Relaxed structures from a DFT study of gaseous MoOI2; name: diiodooxomolybdenum

They can include metastable forms and fragments. An ion may have rearranged or come apart. Learned potentials proposed many of the starting structures.

The cation of MoOI2 (2 I, 1 Mo and 1 O atoms, charge +1, doublet), relaxed in ωB97X-D3(BJ):
4
pbc="F F F"
Mo -0.327 -0.166 -0.396
O 0.832 -1.01 -1.149
I 0.245 2.252 -0.332
I -0.75 -1.077 1.878

The anion of MoOI2 (2 I, 1 Mo and 1 O atoms, charge -1, doublet), relaxed in ωB97X-D3(BJ):
4
pbc="F F F"
Mo 0.034 -0.109 -0.16
O 0.312 -1.023 -1.505
I 0.516 2.498 -0.336
I -0.862 -1.366 2.001
